Relaxed point defects in HgGa4As4Se (R3m)

Each is one defect in a periodic cell, named by the atoms that it adds and removes. Nearby atoms may have rearranged, and its site needn't be the most stable one. Unless it was free, the lattice is the bulk crystal's, which may come from another functional.

One As vacancy (As27Ga28Hg7Se7, charge +3), relaxed in r2SCAN+rVV10:
69
Lattice="-8.0518 -6.9731 0 2.013 -10.4597 0 0 -2.3244 16.7884" pbc="T T T"
Hg -1.959 -3.5 0.024
As -6.05 -17.495 2.508
As -3.979 -13.924 2.531
As -2.031 -10.474 2.503
As -6.04 -10.442 2.489
As -4.004 -6.982 2.507
As -0.047 -6.943 2.54
As -2.012 -3.492 2.55
Ga -6.031 -15.127 2.776
Ga -4.051 -11.606 3.279
Ga -0.04 -11.637 3.29
Ga -2.014 -8.192 3.29
Ga -5.992 -8.14 3.267
Ga -3.993 -4.699 3.287
Ga 0.038 -4.622 3.289
As -3.993 -11.616 5.744
As -6.085 -8.159 5.737
As -0.008 -11.645 5.756
As -2.06 -8.095 5.757
As -3.977 -4.613 5.751
As -0.017 -4.618 5.754
Ga -2.015 -12.794 6.641
Ga -4.055 -9.298 6.603
Ga -1.976 -5.798 6.65
Ga -0.021 -2.299 6.655
Ga -6.029 -12.307 6.775
Ga -0.426 -9.526 6.781
Ga -5.619 -6.039 6.757
As -4.036 -9.28 9.044
As -4.057 -16.241 9.086
As -6.042 -12.776 9.107
As -2.005 -12.754 9.061
As 0.015 -9.267 9.102
As -2.044 -5.786 9.07
As -0.012 -2.329 9.071
Ga -6.035 -17.471 9.881
Ga -3.984 -13.916 9.878
Ga -6.028 -10.425 9.901
Ga -2.029 -10.449 9.887
Ga -4.026 -6.983 9.888
Ga -0.039 -6.936 9.876
Ga -2.02 -3.479 9.887
As -6.043 -17.418 12.314
As -4.029 -13.936 12.312
As -6.042 -10.446 12.331
As -2.017 -10.444 12.319
As -4.033 -6.963 12.32
As -0.004 -6.961 12.307
As -2.018 -3.472 12.32
Ga -6.034 -15.103 13.075
Ga -2.009 -15.105 13.079
Ga -4.02 -11.623 13.08
Ga 0.009 -11.617 13.084
Ga -6.039 -8.13 13.095
Ga -2.005 -8.132 13.079
Ga -0.001 -4.648 13.078
Se -6.069 -15.139 15.48
Se -1.977 -15.148 15.479
Se -3.992 -11.633 15.476
Se 0.003 -11.623 15.488
Se -6.032 -8.115 15.496
Se -2.037 -8.118 15.481
Se 0.019 -4.674 15.477
Hg -5.991 -12.815 16.735
Hg -8.037 -9.329 16.727
Hg -4.02 -16.227 16.758
Hg -1.987 -12.848 16.754
Hg -4.036 -9.325 16.759
Hg -0.067 -9.311 16.769

One As vacancy (As27Ga28Hg7Se7, charge -3), relaxed in r2SCAN+rVV10:
69
Lattice="-8.0518 -6.9731 0 2.013 -10.4597 0 0 -2.3244 16.7884" pbc="T T T"
Hg -4.057 -14.16 0.048
Hg -1.882 -3.435 -0.001
Hg 0.041 -7.2 0.062
Hg -0.013 -0.371 1.004
As -2.12 -10.454 2.506
As -3.952 -6.822 2.51
As -4.246 -14.106 2.601
As -6.1 -10.226 2.553
As 0.176 -7.095 2.609
As -1.938 -3.24 2.555
Ga -4.178 -11.637 3.242
Ga 0.199 -11.126 3.165
Ga -1.986 -8.094 3.226
Ga -6.222 -7.616 3.192
Ga 0.014 -4.634 3.236
Ga -4.002 -4.475 3.246
Ga -6.029 -15.968 3.405
As -4.037 -11.607 5.732
As 0.01 -11.57 5.698
As -6.02 -8.085 5.714
As -1.999 -8.123 5.735
As 0.005 -4.617 5.74
As -6.036 -15.128 5.806
As -4.024 -4.615 5.751
Ga -6.035 -12.79 6.533
Ga -1.985 -12.757 6.526
Ga -4.019 -9.275 6.527
Ga -1.999 -5.803 6.531
Ga 0.018 -2.276 6.522
Ga -4.009 -16.268 6.611
Ga 0.014 -9.305 6.605
As -6.035 -12.78 9.004
As -2.015 -12.769 9.003
As -4.009 -9.3 9.009
As -2.011 -5.807 9.007
As 0.002 -2.317 8.999
As -3.997 -16.27 9.068
As -0.003 -9.301 9.054
Ga -4.011 -13.944 9.843
Ga -6.02 -10.463 9.817
Ga 0.013 -6.98 9.822
Ga -2.012 -3.487 9.821
Ga -6.021 -17.444 9.851
Ga -2.001 -10.472 9.866
Ga -3.994 -6.999 9.866
As -6.036 -17.459 12.3
As -4.022 -13.955 12.297
As -6.048 -10.474 12.262
As -2.022 -10.478 12.316
As -4.011 -6.996 12.323
As 0.014 -7.015 12.264
As -2.014 -3.5 12.272
Ga -6.02 -15.141 13.105
Ga -2 -15.133 13.115
Ga -0.001 -11.65 13.136
Ga -4.037 -11.639 13.107
Ga -6.023 -8.169 13.138
Ga -1.983 -8.162 13.115
Ga 0.007 -4.712 13.057
Se -0.002 -4.471 15.403
Se -2.073 -15.175 15.509
Se -6.041 -15.103 15.492
Se 0.207 -11.808 15.5
Se -4.031 -11.575 15.491
Se -6.316 -8.324 15.503
Se -1.934 -8.152 15.51
Hg -1.951 -12.723 16.742
Hg -6.16 -12.751 16.786
Hg -4.129 -9.126 16.75

One As vacancy (As27Ga28Hg7Se7, charge +1), loosely relaxed in r2SCAN+rVV10:
69
Lattice="-8.0518 -6.9731 0 2.013 -10.4597 0 0 -2.3244 16.7884" pbc="T T T"
As -4.014 -13.962 2.383
As -6.096 -10.488 2.365
As -2.058 -10.463 2.414
As -0.006 -6.951 2.398
As -3.962 -6.911 2.405
As -2.001 -3.527 2.385
Hg -6.076 -17.396 2.452
Ga -4.087 -11.631 3.253
Ga -1.973 -8.147 3.295
Ga -4.029 -4.632 3.308
Ga -0.014 -4.62 3.314
Ga -6.034 -14.736 3.408
Ga -0.323 -11.824 3.396
Ga -5.7 -8.312 3.381
As -4.048 -11.622 5.72
As -2.029 -8.12 5.746
As -6.042 -15.1 5.792
As 0.002 -11.607 5.776
As -6.052 -8.125 5.768
As -0.014 -4.659 5.755
As -4.019 -4.625 5.753
Ga -3.996 -16.257 6.573
Ga -6.04 -12.762 6.596
Ga -2.038 -12.782 6.578
Ga -4.001 -9.322 6.575
Ga -0.024 -9.28 6.58
Ga -2.02 -5.816 6.589
Ga 0.001 -2.357 6.57
As -4.03 -16.27 9.018
As -6.045 -12.778 9.032
As -2.02 -12.775 9.019
As -4.029 -9.302 9.025
As -0.003 -9.29 9.024
As -2.034 -5.811 9.034
As -0.004 -2.32 9.014
Ga -6.035 -17.442 9.835
Ga -4.023 -13.954 9.829
Ga -6.036 -10.466 9.84
Ga -1.996 -10.469 9.844
Ga -0.004 -6.971 9.835
Ga -2.009 -3.492 9.832
Ga -4.038 -6.993 9.853
As -6.037 -17.465 12.288
As -4.025 -13.954 12.275
As -6.051 -10.47 12.283
As -2.003 -10.474 12.3
As -4.035 -6.994 12.311
As 0.006 -6.985 12.283
As -2.008 -3.492 12.28
Ga -6.027 -15.145 13.041
Ga -2 -15.126 13.056
Ga -4.023 -11.635 13.057
Ga 0.009 -11.649 13.137
Ga -6.031 -8.167 13.138
Ga -1.998 -8.155 13.057
Ga 0.002 -4.683 13.109
Se -6.034 -15.035 15.447
Se -2.061 -15.176 15.466
Se 0.314 -11.849 15.528
Se -3.928 -11.543 15.467
Se -6.379 -8.372 15.523
Se -1.937 -8.133 15.474
Se 0.009 -4.269 15.48
Hg -6.102 -12.618 16.549
Hg -4.089 -16.484 16.578
Hg -1.876 -12.764 16.615
Hg 0.072 -9.515 16.597
Hg -4.13 -9.075 16.606
Hg -1.827 -5.716 16.574

One As vacancy (As27Ga28Hg7Se7, charge -1), relaxed in r2SCAN+rVV10:
69
Lattice="-8.0518 -6.9731 0 2.013 -10.4597 0 0 -2.3244 16.7884" pbc="T T T"
Hg -1.844 -3.34 0.002
Hg -7.461 -7.255 1.403
As -6.019 -10.532 2.415
As -3.903 -6.826 2.442
As -4.243 -14.19 2.539
As -2.112 -10.507 2.513
As -0.055 -6.962 2.47
As -1.95 -3.186 2.554
Ga -5.764 -8.223 3.194
Ga -6.399 -15.506 3.316
Ga -4.108 -11.805 3.273
Ga 0.151 -11.123 3.316
Ga -2.037 -8.153 3.263
Ga -0.041 -4.583 3.264
Ga -4.011 -4.498 3.275
As -4.064 -11.632 5.737
As -6.081 -8.103 5.655
As -2.025 -8.13 5.747
As -4.036 -4.612 5.748
As -0.023 -4.635 5.734
As -6.097 -15.134 5.763
As -0.023 -11.565 5.771
Ga -4.04 -16.258 6.53
Ga -6.067 -12.798 6.54
Ga -4.042 -9.294 6.521
Ga -0.025 -2.312 6.532
Ga -2.025 -12.764 6.561
Ga -2.026 -5.812 6.551
Ga -0.022 -9.298 6.66
As -4.039 -16.268 9
As -6.054 -12.783 9.005
As -2.023 -12.764 9.023
As -4.042 -9.297 8.996
As -2.03 -5.804 9.019
As -0.006 -2.312 8.999
As -0.022 -9.277 9.093
Ga -6.039 -17.441 9.849
Ga -4.027 -13.951 9.829
Ga -6.042 -10.468 9.826
Ga -4.038 -6.985 9.831
Ga -2.013 -3.486 9.834
Ga -2.02 -10.46 9.875
Ga -0.003 -6.952 9.865
As -6.043 -17.458 12.302
As -4.031 -13.951 12.286
As -6.05 -10.465 12.279
As -2.017 -10.46 12.335
As -4.033 -6.979 12.294
As 0.004 -6.964 12.314
As -2.016 -3.488 12.295
Ga -6.03 -15.138 13.08
Ga -2.011 -15.124 13.098
Ga -4.031 -11.633 13.095
Ga -6.025 -8.158 13.13
Ga -2.004 -8.133 13.097
Ga 0.003 -4.659 13.139
Ga 0.004 -11.646 13.167
Se -2.055 -15.169 15.5
Se -6.045 -15.133 15.472
Se -3.957 -11.57 15.493
Se -6.296 -8.297 15.515
Se -1.933 -8.047 15.497
Se 0.031 -4.329 15.516
Se 0.266 -11.85 15.555
Hg -6.106 -12.751 16.614
Hg -0.025 -9.532 16.703
Hg -4.079 -9.112 16.658
Hg -4.028 -16.437 16.776
Hg -1.906 -12.761 16.751

One As vacancy (As27Ga28Hg7Se7, charge -2, atomic moments summing to 0.6 μB), relaxed in r2SCAN+rVV10:
69
Lattice="-8.0518 -6.9731 0 2.013 -10.4597 0 0 -2.3244 16.7884" pbc="T T T"
Hg -4.043 -14.15 0.013
Hg -1.853 -3.365 0.005
Hg -7.758 -7.337 1.287
As -2.113 -10.491 2.509
As -6.024 -10.427 2.476
As 0.027 -7.003 2.519
As -3.92 -6.84 2.472
As -4.241 -14.175 2.567
As -1.944 -3.207 2.56
Ga 0.187 -11.097 3.237
Ga -2.021 -8.138 3.25
Ga -5.97 -8.013 3.164
Ga -0.01 -4.597 3.25
Ga -4.124 -11.762 3.256
Ga -4.004 -4.503 3.263
Ga -6.306 -15.621 3.368
As -4.056 -11.617 5.729
As -0.007 -11.557 5.726
As -6.055 -8.096 5.675
As -2.017 -8.125 5.743
As -4.033 -4.612 5.749
As -0.014 -4.62 5.735
As -6.076 -15.113 5.805
Ga -6.055 -12.778 6.546
Ga -2.01 -12.752 6.534
Ga -4.035 -9.283 6.524
Ga -2.016 -5.805 6.54
Ga -0.009 -2.288 6.525
Ga -4.03 -16.263 6.554
Ga -0.012 -9.298 6.64
As -4.026 -16.265 9.021
As -6.046 -12.776 9.01
As -2.017 -12.759 9.005
As -4.028 -9.293 9.006
As -2.023 -5.802 9.011
As -0.004 -2.314 8.996
As -0.016 -9.288 9.078
Ga -6.033 -17.442 9.849
Ga -4.017 -13.943 9.827
Ga -6.031 -10.46 9.825
Ga -4.024 -6.984 9.844
Ga 0.002 -6.963 9.84
Ga -2.016 -3.483 9.827
Ga -2.014 -10.462 9.877
As -6.038 -17.459 12.301
As -4.025 -13.95 12.284
As -6.05 -10.466 12.274
As -2.019 -10.468 12.333
As -4.024 -6.986 12.304
As 0.011 -6.99 12.285
As -2.017 -3.492 12.284
Ga -6.021 -15.141 13.087
Ga -2.006 -15.128 13.105
Ga -4.036 -11.635 13.104
Ga -6.022 -8.16 13.143
Ga -1.993 -8.143 13.103
Ga 0.003 -4.686 13.102
Ga 0.003 -11.648 13.161
Se -2.065 -15.18 15.505
Se -6.035 -15.122 15.478
Se 0.256 -11.855 15.539
Se -3.984 -11.574 15.496
Se -6.3 -8.327 15.517
Se -1.916 -8.085 15.502
Se 0.021 -4.375 15.468
Hg -6.133 -12.753 16.689
Hg -1.922 -12.753 16.747
Hg -4.078 -9.112 16.697
Hg 0.019 -9.548 16.755

One Hg vacancy (As28Ga28Hg6Se7, charge -2), relaxed in r2SCAN+rVV10:
69
Lattice="-8.0518 -6.9731 0 2.013 -10.4597 0 0 -2.3244 16.7884" pbc="T T T"
As -6.049 -17.426 2.214
As -4.055 -13.957 2.538
As -1.998 -10.466 2.529
As -6.045 -10.432 2.521
As -4.048 -6.966 2.534
As 0.009 -6.985 2.524
As -2.01 -3.471 2.531
Ga -6.037 -15.243 3.274
Ga -4.025 -11.627 3.275
Ga 0.114 -11.575 3.269
Ga -6.144 -8.076 3.264
Ga -2.013 -8.143 3.292
Ga 0.01 -4.662 3.289
Ga -4.019 -4.649 3.303
As -6.045 -15.112 5.76
As -4.032 -11.618 5.761
As 0.011 -11.608 5.757
As -6.051 -8.122 5.754
As -2.016 -8.129 5.775
As -4.03 -4.641 5.782
As -0.004 -4.642 5.774
Ga -4.027 -16.276 6.587
Ga -6.035 -12.798 6.57
Ga -1.996 -12.778 6.567
Ga -4.03 -9.296 6.57
Ga 0.009 -9.304 6.593
Ga -2.006 -5.816 6.59
Ga 0.009 -2.321 6.589
As -4.029 -16.267 9.05
As -6.041 -12.78 9.037
As -2.011 -12.776 9.034
As -4.028 -9.299 9.041
As 0 -9.288 9.057
As -2.024 -5.809 9.056
As -0.002 -2.322 9.051
Ga -6.033 -17.44 9.883
Ga -4.017 -13.948 9.863
Ga -6.029 -10.47 9.874
Ga -2 -10.465 9.877
Ga -4.03 -6.989 9.881
Ga 0.006 -6.97 9.877
Ga -2.01 -3.491 9.876
As -6.036 -17.446 12.33
As -4.026 -13.947 12.314
As -6.048 -10.465 12.322
As -2.015 -10.462 12.332
As -4.026 -6.978 12.338
As 0.004 -6.977 12.331
As -2.011 -3.486 12.324
Ga -6.027 -15.128 13.123
Ga -2.003 -15.117 13.132
Ga -4.025 -11.631 13.128
Ga -2.001 -8.148 13.132
Ga -0.002 -11.629 13.176
Ga -6.02 -8.149 13.181
Ga 0.003 -4.675 13.18
Se -6.038 -15.064 15.515
Se -2.059 -15.146 15.524
Se 0.278 -11.808 15.535
Se -3.979 -11.592 15.522
Se -6.349 -8.326 15.538
Se -1.996 -8.126 15.531
Se -0.003 -4.302 15.534
Hg -6.174 -12.673 16.743
Hg 0.014 -9.498 16.744
Hg -4.048 -16.484 16.765
Hg -1.871 -12.71 16.756
Hg -4.177 -9.16 16.762
Hg -1.844 -5.716 16.754

One Ga vacancy (As28Ga27Hg7Se7, charge -3), relaxed in r2SCAN+rVV10:
69
Lattice="-8.0518 -6.9731 0 2.013 -10.4597 0 0 -2.3244 16.7884" pbc="T T T"
Hg -6.034 -17.416 0.009
Hg -4.049 -13.964 0.01
Hg -6.039 -10.462 0.016
Hg -2.005 -10.467 0.014
Hg -4.014 -6.978 0.012
Hg 0.026 -6.997 0.009
Hg -2.009 -3.493 0.009
As -6.048 -17.422 2.56
As -4.038 -13.939 2.562
As -2.023 -10.451 2.563
As -6.05 -10.444 2.564
As -4.041 -6.962 2.561
As -0.007 -6.965 2.56
As -2.018 -3.47 2.559
Ga -6.039 -15.113 3.393
Ga -4.03 -11.624 3.376
Ga 0.003 -11.618 3.39
Ga -6.042 -8.133 3.393
Ga -2.015 -8.133 3.372
Ga 0 -4.651 3.377
Ga -4.021 -4.647 3.373
As -6.041 -15.125 5.834
As -4.032 -11.615 5.821
As 0.013 -11.603 5.83
As -6.069 -8.113 5.833
As -2.021 -8.132 5.811
As -4.033 -4.641 5.812
As 0.001 -4.634 5.816
Ga -6.038 -12.807 6.63
Ga -1.989 -12.783 6.626
Ga -4.043 -9.285 6.629
Ga -2.005 -5.813 6.619
Ga -4.002 -16.263 6.738
Ga -0.013 -9.29 6.723
Ga 0.002 -2.338 6.74
As -4.229 -16.379 9.143
As -6.027 -12.802 9.067
As -2.001 -12.754 9.064
As 0.182 -9.415 9.129
As -4.07 -9.28 9.067
As -2.01 -5.806 9.055
As -0.008 -2.069 9.142
Ga -3.978 -14.049 9.758
Ga -6.154 -10.444 9.755
Ga -1.958 -10.377 9.753
Ga -0.007 -7.081 9.753
Ga -4.101 -6.905 9.761
Ga -1.902 -3.452 9.753
As -6.032 -17.433 12.002
As -1.998 -10.47 12.246
As -6.042 -10.445 12.247
As 0.02 -6.99 12.247
As -2.006 -3.472 12.248
As -4.037 -13.955 12.251
As -4.039 -6.978 12.252
Ga -6.024 -15.234 13.004
Ga -1.998 -15.114 13.02
Ga -4.019 -11.629 13.012
Ga 0.113 -11.576 12.997
Ga -6.125 -8.09 13.004
Ga -2.004 -8.148 13.013
Ga 0.01 -4.669 13.016
Se -6.04 -15.094 15.458
Se -2.019 -15.113 15.463
Se -4.025 -11.623 15.456
Se -0.007 -11.629 15.452
Se -6.025 -8.14 15.458
Se -2 -8.138 15.456
Se 0.001 -4.642 15.459

One Ga vacancy (As28Ga27Hg7Se7, charge -2, atomic moments summing to 0.6 μB), relaxed in r2SCAN+rVV10:
69
Lattice="-8.0518 -6.9731 0 2.013 -10.4597 0 0 -2.3244 16.7884" pbc="T T T"
Hg -6.033 -17.409 0.004
Hg -4.039 -13.965 0.013
Hg -6.04 -10.456 0.007
Hg -1.999 -10.47 0.007
Hg -3.998 -6.972 0.009
Hg 0.027 -6.996 0.016
Hg -2.005 -3.495 0.011
As -6.055 -17.422 2.55
As -4.039 -13.941 2.559
As -6.052 -10.447 2.552
As -2.026 -10.448 2.553
As -4.041 -6.967 2.552
As -0.007 -6.964 2.56
As -2.027 -3.472 2.557
Ga -6.042 -15.114 3.38
Ga -4.031 -11.624 3.358
Ga -0.005 -11.618 3.37
Ga -6.047 -8.134 3.361
Ga -2.016 -8.133 3.36
Ga -4.028 -4.656 3.363
Ga -0.003 -4.646 3.359
As -6.056 -15.124 5.826
As -4.036 -11.613 5.809
As -0.006 -11.605 5.814
As -6.063 -8.12 5.803
As -2.023 -8.131 5.804
As -4.039 -4.646 5.81
As -0.002 -4.64 5.805
Ga -6.039 -12.805 6.619
Ga -2.005 -12.79 6.621
Ga -4.041 -9.286 6.619
Ga -2.009 -5.813 6.613
Ga -4.024 -16.278 6.696
Ga -0.023 -9.299 6.713
Ga -0.002 -2.328 6.673
As -4.204 -16.4 9.117
As -6.057 -12.799 9.063
As -2.031 -12.773 9.067
As 0.194 -9.44 9.12
As -4.041 -9.271 9.062
As -1.983 -5.782 9.056
As 0.012 -2.125 9.091
Ga -4.034 -14.036 9.808
Ga -6.101 -10.423 9.806
Ga -1.957 -10.382 9.776
Ga -0.014 -7.09 9.797
Ga -4.077 -6.9 9.795
Ga -1.949 -3.422 9.811
As -6.019 -17.428 11.986
As -4.044 -13.957 12.276
As -1.992 -10.471 12.254
As -6.032 -10.436 12.275
As -4.034 -6.979 12.269
As 0.027 -6.996 12.27
As -2 -3.458 12.278
Ga -6.026 -15.246 13.032
Ga -1.999 -15.112 13.029
Ga -4.011 -11.625 13.031
Ga 0.12 -11.556 13.012
Ga -6.128 -8.075 13.027
Ga -2.002 -8.149 13.024
Ga 0.016 -4.667 13.025
Se -6.036 -15.098 15.469
Se -2.012 -15.113 15.461
Se -4.02 -11.62 15.46
Se -0.003 -11.619 15.453
Se -6.018 -8.14 15.465
Se -1.992 -8.135 15.455
Se 0.001 -4.638 15.457

One interstitial Se atom (As28Ga28Hg7Se8, charge -2), loosely relaxed in r2SCAN+rVV10:
71
Lattice="-8.0518 -6.9731 0 2.013 -10.4597 0 0 -2.3244 16.7884" pbc="T T T"
Hg -4.182 -7.102 0
Hg -0.535 -0.652 0.058
Hg -4.221 -14.697 0.185
Hg -1.634 -10.081 0.197
Hg -2.617 -3.302 0.212
As -0.092 -6.938 2.343
As 1.87 -10.494 2.546
As -6.095 -10.428 2.469
As -4.119 -13.981 2.591
As -2.056 -10.41 2.65
As -4.088 -6.975 2.556
As -2.129 -3.507 2.668
Ga -6.193 -15.104 3.274
Ga -4.101 -11.614 3.254
Ga -6.118 -8.132 3.304
Ga -0.023 -4.689 3.251
Ga -2.025 -8.071 3.354
Ga -4.122 -4.694 3.416
Ga -0.071 -11.64 3.45
As -6.12 -15.106 5.744
As -4.062 -11.657 5.721
As -0.004 -4.62 5.713
As -6.073 -8.126 5.757
As -2.035 -8.103 5.799
As -4.074 -4.659 5.846
As -0.038 -11.624 5.874
Ga -4.047 -9.338 6.514
Ga -4.099 -16.272 6.569
Ga -6.073 -12.789 6.575
Ga -2.051 -12.792 6.619
Ga -0.032 -9.294 6.622
Ga -1.983 -5.78 6.568
Ga 0.005 -2.331 6.592
As -4.01 -9.343 8.945
As -4.034 -16.263 8.994
As -6.039 -12.765 9.03
As -1.942 -5.768 8.984
As 0.031 -2.316 9.031
As -2.011 -12.788 9.056
As 0.02 -9.299 9.057
Ga -3.956 -6.997 9.599
Ga -4.027 -13.952 9.844
Ga -6.001 -17.446 9.877
Ga -1.991 -10.463 9.856
Ga -6.007 -10.446 9.896
Ga 0.031 -6.987 9.873
Ga -1.964 -3.469 9.869
As -3.981 -6.99 11.961
As -6.036 -17.43 12.312
As -4.025 -13.917 12.275
As -1.989 -10.423 12.301
As 0.045 -6.95 12.318
As -1.993 -3.471 12.309
As -6.012 -10.342 12.359
Ga -2.027 -15.175 13.02
Ga -4.009 -11.591 13.04
Ga -2.045 -8.062 12.978
Ga -5.994 -15.122 13.144
Ga 0.059 -4.624 13.12
Ga 0.015 -11.609 13.157
Ga -5.968 -7.957 13.249
Se -3.047 -16.654 14.646
Se -1.093 -14.314 15.286
Se -3.764 -11.691 15.439
Se -2.417 -7.916 15.4
Se 0.257 -11.192 15.504
Se 0.012 -5.17 15.466
Se -5.837 -15.15 15.565
Se -6.478 -8.856 15.647
Hg -0.195 -8.638 16.476
Hg -5.793 -12.69 16.711

One interstitial As atom (As29Ga28Hg7Se7, charge +1), loosely relaxed in r2SCAN+rVV10:
71
Lattice="-8.0518 -6.9731 0 2.013 -10.4597 0 0 -2.3244 16.7884" pbc="T T T"
Hg -5.94 -10.689 0.002
Hg -2.195 -10.557 0.015
Hg -1.704 -3.437 0
Hg 1.769 -10.405 0.084
Hg -0.198 -7.177 0.072
Hg -4.048 -13.919 0.746
As -6.027 -10.475 2.534
As -2.029 -10.468 2.543
As -4.042 -6.952 2.511
As -2.016 -3.473 2.524
As -6.049 -17.42 2.582
As -0.018 -6.967 2.574
As -4.042 -13.933 3.155
Ga -0.008 -11.631 3.338
Ga -6.02 -8.146 3.298
Ga -2.031 -8.145 3.315
Ga 0 -4.635 3.321
Ga -3.945 -4.693 3.414
Ga -6.13 -15.157 3.463
Ga -4.019 -11.527 3.478
As -6.032 -8.113 5.748
As -0.011 -11.613 5.776
As -2.028 -8.122 5.767
As -3.981 -4.654 5.839
As 0.005 -4.636 5.762
As -6.096 -15.132 5.872
As -4.026 -11.56 5.889
Ga 0.019 -2.312 6.527
Ga -4.012 -16.268 6.567
Ga -6.039 -12.787 6.565
Ga -1.998 -12.783 6.588
Ga -0.048 -9.318 6.612
Ga -4.023 -9.247 6.617
Ga -1.974 -5.821 6.587
As -4.013 -16.261 9.011
As -6.045 -12.791 8.995
As -2.004 -12.771 9.026
As -4.022 -9.267 9.041
As -0.032 -9.297 9.038
As -2.004 -5.795 9.007
As 0.023 -2.308 8.96
Ga -6.026 -10.481 9.746
Ga -6.036 -17.432 9.754
Ga -4.014 -13.942 9.795
Ga -2.02 -10.461 9.832
Ga -4.002 -6.959 9.815
Ga -0.009 -6.965 9.782
Ga -1.967 -3.47 9.756
As -6.028 -17.404 12.194
As -4.004 -13.934 12.246
As -6.017 -10.519 12.174
As -0.052 -6.93 12.21
As -1.935 -3.431 12.19
As -2.01 -10.449 12.278
As -4.003 -6.948 12.252
Ga -6.021 -8.205 12.842
Ga -6.083 -15.057 12.893
Ga -1.909 -15.051 12.927
Ga -3.997 -11.636 13.042
Ga 0.038 -11.596 12.995
Ga -2.006 -8.14 13.046
Ga 0.024 -4.638 13.039
As -4.028 -16.313 15.112
Se -6.375 -15.156 15.286
Se -1.723 -15.09 15.323
Se -6.171 -8.36 15.257
Se -0.129 -11.695 15.413
Se 0.203 -4.544 15.449
Se -4.067 -11.598 15.46
Se -2.031 -8.088 15.469
Hg -4.058 -9.191 16.761

One interstitial As atom (As29Ga28Hg7Se7, charge +3), loosely relaxed in r2SCAN+rVV10:
71
Lattice="-8.0518 -6.9731 0 2.013 -10.4597 0 0 -2.3244 16.7884" pbc="T T T"
Hg -2.678 -10.159 0.137
Hg -4.048 -7.082 0.06
Hg -4.112 -13.787 0.174
Hg -6.197 -10.826 0.181
Hg 0.088 -7.035 0.194
Hg -7.415 -6.518 0.172
Hg -1.954 -4.251 0.201
As -6.023 -17.371 2.577
As -2.062 -10.426 2.569
As -4.03 -6.956 2.58
As -1.998 -3.497 2.595
As -4.009 -13.899 2.672
As -6.078 -10.437 2.653
As -0.001 -6.983 2.694
Ga -0.004 -11.595 3.24
Ga -6.006 -15.091 3.445
Ga -4.045 -11.587 3.429
Ga -6.033 -8.101 3.378
Ga -2.037 -8.135 3.403
Ga -4.006 -4.655 3.387
Ga 0.003 -4.659 3.45
As -0.009 -11.601 5.709
As -4.03 -11.602 5.843
As -6.04 -8.119 5.806
As -2.028 -8.126 5.826
As -4.026 -4.644 5.812
As -6.037 -15.093 5.859
As -0.007 -4.637 5.858
Ga -0.009 -2.298 6.549
Ga -4.014 -16.27 6.605
Ga -6.03 -12.777 6.615
Ga -1.993 -12.781 6.55
Ga -4.027 -9.29 6.607
Ga -0.004 -9.305 6.574
Ga -2.011 -5.814 6.599
As -4.026 -16.267 9.042
As -6.035 -12.771 9.047
As -2.008 -12.776 8.996
As -4.03 -9.283 9.04
As -0.01 -9.293 9.02
As -2.012 -5.805 9.029
As -0.012 -2.295 8.989
Ga -1.999 -3.483 9.742
Ga -6.044 -17.432 9.791
Ga -4.006 -13.948 9.786
Ga -2.008 -10.475 9.78
Ga -6.052 -10.445 9.766
Ga -4.012 -6.966 9.794
Ga 0.01 -6.97 9.79
As -2.009 -10.462 12.241
As -6.043 -10.445 12.221
As -4.011 -6.966 12.245
As -1.995 -3.482 12.195
As -6.047 -17.432 12.252
As -4.002 -13.945 12.251
As 0.017 -6.949 12.255
Ga -1.98 -8.139 12.939
Ga -6.016 -15.111 12.957
Ga -1.959 -15.103 12.951
Ga 0.004 -11.656 12.956
Ga -4.024 -11.623 12.959
Ga -6.029 -8.137 12.952
Ga 0.005 -4.627 12.986
Se -6.083 -15.231 15.413
Se -1.851 -15.09 15.428
Se -0.089 -11.784 15.437
Se -4.484 -11.621 15.366
Se -1.937 -8.496 15.36
Se -5.736 -7.845 15.357
Se 0.009 -4.464 15.456
As 0.019 -13.967 16.41

One interstitial As atom (As29Ga28Hg7Se7, charge -1), loosely relaxed in r2SCAN+rVV10:
71
Lattice="-8.0518 -6.9731 0 2.013 -10.4597 0 0 -2.3244 16.7884" pbc="T T T"
Hg -4.37 -13.869 0.024
Hg -5.593 -10.294 0.01
Hg -5.915 -17.22 0.084
Hg -3.685 -5.919 0.289
As -3.195 -3.386 1.015
As -6.081 -10.566 2.513
As -2.064 -10.561 2.499
As -0.09 -7.1 2.494
As -4.107 -14.075 2.586
As 1.941 -10.57 2.589
As -4.099 -7.107 2.566
As -2.128 -3.646 3.137
Ga -4.055 -11.741 3.316
Ga -6.094 -8.261 3.339
Ga -2.077 -8.265 3.333
Ga -0.006 -4.812 3.312
Ga -6.123 -15.212 3.358
Ga -0.083 -11.689 3.428
Ga -4.192 -4.906 3.597
As -6.114 -15.176 5.815
As -4.07 -11.685 5.764
As -6.106 -8.214 5.797
As -2.053 -8.196 5.78
As -0.025 -4.732 5.784
As -0.058 -11.632 5.865
As -4.168 -4.756 5.987
Ga -4.056 -9.366 6.546
Ga -6.062 -12.851 6.584
Ga -2.066 -12.846 6.598
Ga -2.05 -5.887 6.588
Ga -0.052 -2.407 6.585
Ga -4.154 -16.39 6.686
Ga -0.055 -9.341 6.658
As -6.06 -12.804 9.004
As -2.062 -12.833 9.031
As -4.031 -9.328 8.979
As -2.046 -5.857 9.031
As -0.039 -2.365 9.034
As -4.107 -16.328 9.108
As -0.038 -9.331 9.085
Ga -4.078 -13.977 9.846
Ga -6.023 -10.478 9.773
Ga -2.044 -10.526 9.827
Ga -4.058 -7.031 9.818
Ga -0.003 -6.998 9.808
Ga -2.043 -3.537 9.82
Ga -6.09 -17.5 9.903
As -6.022 -10.499 12.194
As -4.043 -7.047 12.245
As 0.002 -7.047 12.214
As -6.068 -17.503 12.348
As -4.082 -13.974 12.282
As -2.041 -10.569 12.256
As -2.053 -3.549 12.257
Ga -2.002 -8.255 12.946
Ga 0.004 -4.718 12.894
Ga -2.073 -15.171 12.994
Ga -6.049 -15.167 13.1
Ga -4.045 -11.676 13.15
Ga -0.014 -11.709 13.09
Ga -6.036 -8.208 13.085
Se -7.43 -11.254 15.15
Se -1.791 -7.839 15.246
Se -2.207 -15.134 15.337
Se -6.219 -14.944 15.497
Se 0.006 -11.716 15.497
Se -3.834 -11.18 15.503
Se -5.927 -8.048 15.495
Hg -1.215 -5.226 16.475
Hg -2.143 -12.883 16.702
Hg -0.248 -9.37 16.729
